Relaxed structures from a DFT study of an adlayer of NH2 on Cu(111)

They can include metastable forms and reference structures, such as a clean host or a free molecule. Learned potentials proposed many of the starting structures, and made any amorphous part.

A slab (Cu64H24N12), relaxed in rev-vdW-DF2 with the first 32 atoms held:
100
Lattice="10.2041 0 0 -5.102 8.837 0 0 0 22.5" pbc="T T F"
Cu 1.276 0.736 6
Cu 3.826 0.736 6
Cu 6.378 0.736 6
Cu 8.929 0.736 6
Cu 0 2.946 6
Cu 2.551 2.946 6
Cu 5.102 2.946 6
Cu 7.653 2.946 6
Cu -1.276 5.155 6
Cu 1.275 5.155 6
Cu 3.826 5.155 6
Cu 6.378 5.155 6
Cu -2.551 7.364 6
Cu 0 7.364 6
Cu 2.551 7.364 6
Cu 5.102 7.364 6
Cu 0 0 8.083
Cu 2.551 0 8.083
Cu 5.102 0 8.083
Cu 7.653 0 8.083
Cu -1.276 2.209 8.083
Cu 1.275 2.209 8.083
Cu 3.826 2.209 8.083
Cu 6.378 2.209 8.083
Cu -2.551 4.418 8.083
Cu 0 4.418 8.083
Cu 2.551 4.418 8.083
Cu 5.102 4.418 8.083
Cu -3.827 6.628 8.083
Cu -1.276 6.628 8.083
Cu 1.276 6.628 8.083
Cu 3.826 6.628 8.083
Cu 1.265 3.69 10.123
Cu 6.367 3.689 10.124
Cu -1.286 8.109 10.124
Cu 3.816 8.108 10.124
Cu 2.544 1.448 10.176
Cu 7.646 1.448 10.176
Cu 0.017 1.495 10.186
Cu 5.119 1.494 10.188
Cu -1.31 3.704 10.173
Cu 3.793 3.704 10.174
Cu -2.534 5.913 10.186
Cu -0.007 5.867 10.175
Cu 2.569 5.914 10.187
Cu 5.095 5.867 10.174
Cu -3.861 8.123 10.173
Cu 1.242 8.122 10.173
Cu 2.506 2.91 12.149
Cu 7.607 2.91 12.149
Cu -0.045 7.329 12.148
Cu 5.056 7.328 12.147
Cu 3.871 0.744 12.167
Cu 8.975 0.744 12.164
Cu -0.051 3.014 12.163
Cu 5.053 3.013 12.165
Cu 1.321 5.164 12.163
Cu 6.423 5.163 12.163
Cu -2.602 7.434 12.162
Cu 2.5 7.435 12.164
Cu 1.253 0.738 12.774
Cu 6.353 0.738 12.778
Cu -1.298 5.155 12.773
Cu 3.805 5.154 12.774
N 4.624 0.743 13.949
N 9.725 0.744 13.944
N 2.112 2.22 13.901
N 7.214 2.221 13.903
N -0.423 3.656 13.947
N 4.681 3.655 13.95
N 2.076 5.162 13.941
N 7.177 5.164 13.943
N -0.44 6.638 13.901
N 4.663 6.638 13.9
N -2.975 8.076 13.947
N 2.127 8.075 13.95
H 2.799 1.696 14.447
H 7.9 1.695 14.448
H 0.246 6.114 14.448
H 5.349 6.113 14.446
H -0.294 1.6 14.472
H 4.809 1.599 14.477
H 1.32 2.55 14.457
H 6.424 2.551 14.46
H -1.243 3.381 14.488
H 3.861 3.38 14.491
H 0.216 4.243 14.485
H 5.32 4.244 14.486
H 2.238 4.32 14.495
H 7.341 4.323 14.498
H -2.844 6.02 14.47
H 2.258 6.017 14.47
H -1.23 6.97 14.457
H 3.871 6.969 14.454
H -3.794 7.798 14.487
H 1.307 7.795 14.491
H -2.335 8.662 14.486
H -0.312 8.739 14.503
H 2.765 8.662 14.49
H 4.789 8.741 14.499

A slab (Cu64H26N13), relaxed in rev-vdW-DF2 with the first 32 atoms held:
103
Lattice="10.2041 0 0 -5.102 8.837 0 0 0 22.5" pbc="T T F"
Cu 1.276 0.736 6
Cu 3.826 0.736 6
Cu 6.378 0.736 6
Cu 8.929 0.736 6
Cu 0 2.946 6
Cu 2.551 2.946 6
Cu 5.102 2.946 6
Cu 7.653 2.946 6
Cu -1.276 5.155 6
Cu 1.275 5.155 6
Cu 3.826 5.155 6
Cu 6.378 5.155 6
Cu -2.551 7.364 6
Cu 0 7.364 6
Cu 2.551 7.364 6
Cu 5.102 7.364 6
Cu 0 0 8.083
Cu 2.551 0 8.083
Cu 5.102 0 8.083
Cu 7.653 0 8.083
Cu -1.276 2.209 8.083
Cu 1.275 2.209 8.083
Cu 3.826 2.209 8.083
Cu 6.378 2.209 8.083
Cu -2.551 4.418 8.083
Cu 0 4.418 8.083
Cu 2.551 4.418 8.083
Cu 5.102 4.418 8.083
Cu -3.827 6.628 8.083
Cu -1.276 6.628 8.083
Cu 1.276 6.628 8.083
Cu 3.826 6.628 8.083
Cu 5.077 1.496 10.121
Cu 7.677 1.455 10.133
Cu -1.314 3.702 10.13
Cu -3.793 8.111 10.132
Cu -1.262 8.137 10.138
Cu 1.315 8.073 10.095
Cu 0.007 1.463 10.214
Cu 2.537 1.489 10.206
Cu 1.243 3.705 10.154
Cu 3.771 3.705 10.164
Cu 6.348 3.727 10.163
Cu -2.581 5.882 10.176
Cu -0.007 5.873 10.164
Cu 5.071 5.856 10.19
Cu 3.838 8.102 10.175
Cu 2.508 5.881 10.295
Cu 6.348 0.696 12.056
Cu 7.553 2.947 12.122
Cu -0.07 3.04 12.148
Cu 5.089 3.031 12.137
Cu -2.445 7.325 12.146
Cu 0.095 7.333 12.089
Cu 5.174 7.359 12.101
Cu 2.39 3.053 12.225
Cu 3.864 0.902 12.348
Cu 3.81 5.134 12.326
Cu -1.27 5.162 12.26
Cu 2.682 7.379 12.304
Cu 1.275 0.739 12.352
Cu 8.912 0.757 12.405
Cu 6.345 5.115 12.724
Cu 1.33 5.274 12.721
N 0.516 8.464 13.608
N 2.639 0.363 13.748
N 7.659 1.733 13.665
N 4.606 2.215 13.783
N -0.803 3.778 13.782
N -1.647 6.515 13.814
N 5.82 6.784 13.778
N 0.034 0.744 13.866
N 1.951 2.946 14.126
H 1.339 8.065 14.118
H 7.016 1.104 14.151
H -1.769 3.884 14.179
H -0.685 6.466 14.214
N 2.976 7.717 14.208
H -2.277 8.301 14.222
H -0.307 8.551 14.204
H 5.237 1.619 14.321
H 8.309 2.143 14.341
H 3.757 2.422 14.32
H -0.254 4.517 14.256
N 3.91 5.091 14.285
H -2.176 5.788 14.318
H 5.083 6.223 14.296
H -3.588 7.069 14.347
H 2.414 1.17 14.363
H 0.956 3.001 14.358
H -4.891 8.701 14.36
H 0.052 1.546 14.501
N 6.754 4.325 14.518
H 3.386 8.6 14.511
H 6.333 3.394 14.584
H 2.355 3.774 14.559
H 4.308 4.223 14.649
H 3.53 6.973 14.638
H 2.982 5.253 14.691
N 0.981 5.703 14.676
H 1.401 6.576 15.007
H 6.288 4.894 15.236
H 1.139 5.016 15.425

A slab (Cu64H26N13), relaxed in rev-vdW-DF2 with the first 32 atoms held:
103
Lattice="10.2041 0 0 -5.102 8.837 0 0 0 22.5" pbc="T T F"
Cu 1.276 0.736 6
Cu 3.826 0.736 6
Cu 6.378 0.736 6
Cu 8.929 0.736 6
Cu 0 2.946 6
Cu 2.551 2.946 6
Cu 5.102 2.946 6
Cu 7.653 2.946 6
Cu -1.276 5.155 6
Cu 1.275 5.155 6
Cu 3.826 5.155 6
Cu 6.378 5.155 6
Cu -2.551 7.364 6
Cu 0 7.364 6
Cu 2.551 7.364 6
Cu 5.102 7.364 6
Cu 0 0 8.083
Cu 2.551 0 8.083
Cu 5.102 0 8.083
Cu 7.653 0 8.083
Cu -1.276 2.209 8.083
Cu 1.275 2.209 8.083
Cu 3.826 2.209 8.083
Cu 6.378 2.209 8.083
Cu -2.551 4.418 8.083
Cu 0 4.418 8.083
Cu 2.551 4.418 8.083
Cu 5.102 4.418 8.083
Cu -3.827 6.628 8.083
Cu -1.276 6.628 8.083
Cu 1.276 6.628 8.083
Cu 3.826 6.628 8.083
Cu -0.022 1.502 10.115
Cu 2.503 1.485 10.14
Cu 5.074 1.473 10.106
Cu 7.597 1.494 10.134
Cu 3.763 3.681 10.137
Cu -1.291 3.659 10.171
Cu 1.259 3.695 10.216
Cu 6.368 3.706 10.23
Cu -2.554 5.906 10.219
Cu 0.038 5.912 10.155
Cu 2.552 5.923 10.159
Cu 5.13 5.887 10.169
Cu -3.816 8.063 10.154
Cu -1.274 8.064 10.173
Cu 1.274 8.108 10.194
Cu 3.842 8.093 10.168
Cu 1.136 0.66 12.09
Cu 3.788 0.738 12.081
Cu 8.854 0.778 12.084
Cu 4.976 2.921 12.115
Cu -1.172 5.158 12.112
Cu 3.858 5.153 12.129
Cu 6.25 0.749 12.207
Cu 1.42 5.196 12.273
Cu 0.057 7.314 12.326
Cu 5.141 7.279 12.327
Cu 2.558 7.456 12.275
Cu 2.507 2.909 12.411
Cu 7.604 2.904 12.361
Cu -0.002 3.015 12.367
Cu 6.521 5.17 12.472
Cu -2.439 7.443 12.482
N 4.579 5.883 13.745
N 3.169 0.17 13.78
N 8.469 1.649 13.75
N -0.798 4.365 13.818
N -4.637 8.586 13.797
N 1.159 2.411 13.854
N 4.007 3.015 13.856
N 6.661 3.769 13.864
N -2.86 6.267 13.967
N 5.974 0.94 14.104
H 0.888 1.464 14.165
H 7.536 1.456 14.222
H 5.792 3.34 14.205
N 1.807 5.065 14.189
H 3.941 6.57 14.236
N 2.728 7.696 14.209
H 2.421 0.643 14.28
H -1.257 3.615 14.329
H 3.934 3.922 14.321
H 0.095 4.638 14.271
H -2.085 5.678 14.313
N -0.064 7.106 14.258
H 4.667 8.632 14.273
H 5.271 1.625 14.38
H -0.965 1.919 14.366
H 3.579 2.274 14.415
H 5.252 5.425 14.356
H -3.975 8.11 14.408
H -1.205 8.685 14.415
H 2.974 8.661 14.435
H 5.699 0.017 14.478
H 2.349 4.247 14.456
H 2.366 5.855 14.517
H 1.098 3.081 14.624
H 0.479 6.301 14.592
H -1.005 6.965 14.628
H 1.802 7.587 14.637
H 7.273 3.986 14.651
H -3.529 6.488 14.708

A slab (Cu64H26N13), relaxed in rev-vdW-DF2 with the first 32 atoms held:
103
Lattice="10.2041 0 0 -5.102 8.837 0 0 0 22.5" pbc="T T F"
Cu 1.276 0.736 6
Cu 3.826 0.736 6
Cu 6.378 0.736 6
Cu 8.929 0.736 6
Cu 0 2.946 6
Cu 2.551 2.946 6
Cu 5.102 2.946 6
Cu 7.653 2.946 6
Cu -1.276 5.155 6
Cu 1.275 5.155 6
Cu 3.826 5.155 6
Cu 6.378 5.155 6
Cu -2.551 7.364 6
Cu 0 7.364 6
Cu 2.551 7.364 6
Cu 5.102 7.364 6
Cu 0 0 8.083
Cu 2.551 0 8.083
Cu 5.102 0 8.083
Cu 7.653 0 8.083
Cu -1.276 2.209 8.083
Cu 1.275 2.209 8.083
Cu 3.826 2.209 8.083
Cu 6.378 2.209 8.083
Cu -2.551 4.418 8.083
Cu 0 4.418 8.083
Cu 2.551 4.418 8.083
Cu 5.102 4.418 8.083
Cu -3.827 6.628 8.083
Cu -1.276 6.628 8.083
Cu 1.276 6.628 8.083
Cu 3.826 6.628 8.083
Cu 2.518 1.506 10.143
Cu 5.091 1.476 10.113
Cu 6.362 3.639 10.139
Cu -2.559 5.885 10.098
Cu -1.299 8.077 10.121
Cu 1.26 8.069 10.118
Cu 0.012 1.504 10.249
Cu 7.677 1.474 10.214
Cu -1.302 3.693 10.164
Cu 1.27 3.717 10.161
Cu 3.84 3.708 10.209
Cu 0.026 5.884 10.211
Cu 2.551 5.858 10.225
Cu 5.056 5.915 10.172
Cu -3.852 8.132 10.16
Cu 3.835 8.148 10.152
Cu 3.798 0.744 12.073
Cu 6.324 0.675 12.104
Cu 6.319 5.11 12.058
Cu -2.657 7.322 12.136
Cu 2.564 7.389 12.11
Cu 2.506 3.037 12.186
Cu 0.011 3.143 12.206
Cu -1.282 5.17 12.21
Cu 5.044 2.853 12.255
Cu 7.611 2.94 12.332
Cu -0.036 7.401 12.268
Cu 5.044 7.456 12.283
Cu 1.368 0.786 12.42
Cu 9.025 0.878 12.455
Cu 3.899 5.122 12.493
Cu 1.381 5.257 12.532
N 6.986 4.337 13.665
N -1.118 6.445 13.666
N 3.503 7.668 13.742
N 2.927 0.559 13.755
N 7.87 1.664 13.842
N -3.824 7.12 13.772
N 0.695 8.619 13.8
N 0.185 0.992 13.913
N 2.35 3.095 14.1
N -0.4 3.647 14.057
H 7.125 1.035 14.183
N 5.107 2.537 14.167
H 6.345 3.687 14.188
H -2.682 4.984 14.245
H 5.855 6.331 14.2
H -1.965 6.75 14.162
H -0.231 8.814 14.192
H 2.743 1.464 14.255
H -1.391 3.763 14.273
H -0.273 6.312 14.283
H 4.001 6.918 14.264
H 1.11 7.849 14.334
H 3.366 8.503 14.308
H -2.211 8.568 14.349
H 0.128 1.933 14.351
H 2.883 3.915 14.398
H 0.029 4.504 14.407
H -3.906 7.923 14.394
H 5.49 1.645 14.473
H 1.399 3.192 14.464
N 4.348 5.259 14.461
N 1.373 5.842 14.475
H 0.046 0.25 14.601
H 8.364 2.11 14.617
H 4.167 2.604 14.569
H 2.132 6.525 14.575
H 4.94 4.494 14.791
H 3.584 5.324 15.142
H 1.587 5.105 15.156

A slab (Cu64H26N13), relaxed in rev-vdW-DF2 with the first 32 atoms held:
103
Lattice="10.2041 0 0 -5.102 8.837 0 0 0 22.5" pbc="T T F"
Cu 1.276 0.736 6
Cu 3.826 0.736 6
Cu 6.378 0.736 6
Cu 8.929 0.736 6
Cu 0 2.946 6
Cu 2.551 2.946 6
Cu 5.102 2.946 6
Cu 7.653 2.946 6
Cu -1.276 5.155 6
Cu 1.275 5.155 6
Cu 3.826 5.155 6
Cu 6.378 5.155 6
Cu -2.551 7.364 6
Cu 0 7.364 6
Cu 2.551 7.364 6
Cu 5.102 7.364 6
Cu 0 0 8.083
Cu 2.551 0 8.083
Cu 5.102 0 8.083
Cu 7.653 0 8.083
Cu -1.276 2.209 8.083
Cu 1.275 2.209 8.083
Cu 3.826 2.209 8.083
Cu 6.378 2.209 8.083
Cu -2.551 4.418 8.083
Cu 0 4.418 8.083
Cu 2.551 4.418 8.083
Cu 5.102 4.418 8.083
Cu -3.827 6.628 8.083
Cu -1.276 6.628 8.083
Cu 1.276 6.628 8.083
Cu 3.826 6.628 8.083
Cu 5.143 1.431 10.11
Cu 0.015 1.506 10.086
Cu 2.641 1.501 10.136
Cu -0.072 5.874 10.083
Cu 2.507 5.897 10.142
Cu -1.312 8.075 10.146
Cu 1.257 8.124 10.127
Cu 3.864 8.119 10.136
Cu 7.652 1.467 10.159
Cu 1.285 3.622 10.179
Cu 3.788 3.747 10.182
Cu 6.367 3.699 10.156
Cu -3.855 8.075 10.172
Cu -2.595 5.861 10.314
Cu 5.054 5.928 10.3
Cu -1.253 3.692 10.354
Cu 1.328 0.862 12.021
Cu 5.023 2.819 12.049
Cu 9.062 0.822 12.096
Cu 1.038 5.053 12.061
Cu 0.025 7.283 12.103
Cu 2.591 7.444 12.052
Cu 3.987 0.593 12.217
Cu 7.56 2.888 12.201
Cu 6.148 5.048 12.345
Cu 3.613 5.257 12.334
Cu -2.706 7.439 12.299
Cu 2.489 3.032 12.442
Cu 6.418 0.699 12.576
Cu -1.526 5.135 12.611
Cu 4.994 7.334 12.687
Cu -0.09 2.986 12.967
N 1.977 0.124 13.626
N 0.61 6.191 13.623
N 3.982 2.766 13.668
N 2.371 8.279 13.743
N -0.624 1.281 13.906
N 6.891 2.185 13.923
N -2.175 6.505 13.889
H 1.587 5.966 14.02
N 4.638 0.142 14.146
H 2.888 0.229 14.125
N 1.469 3.16 14.114
H 4.456 3.554 14.167
N -1.205 4.046 14.249
N 3.114 5.52 14.242
H -0.098 5.824 14.25
H 3.193 8.713 14.165
H 0.233 0.93 14.327
H 3.849 1.956 14.278
H 6.122 2.73 14.319
N 5.852 4.693 14.254
H -0.073 8.047 14.324
H -3.841 8.411 14.258
H -2.977 6.152 14.414
H 1.818 7.723 14.397
H 8.188 3.483 14.547
H -1.58 7.08 14.494
H 5.303 0.782 14.59
H 7.243 1.519 14.611
H 9.005 1.706 14.632
H 1.684 4.034 14.607
H 3.617 6.353 14.579
H 1.644 2.349 14.716
H 5.316 5.455 14.669
H 6.683 4.527 14.827
H 3.417 4.754 14.85
N 5.216 7.558 14.837
H -0.7 4.418 15.061
H 4.544 8.102 15.385
H 5.673 6.942 15.517
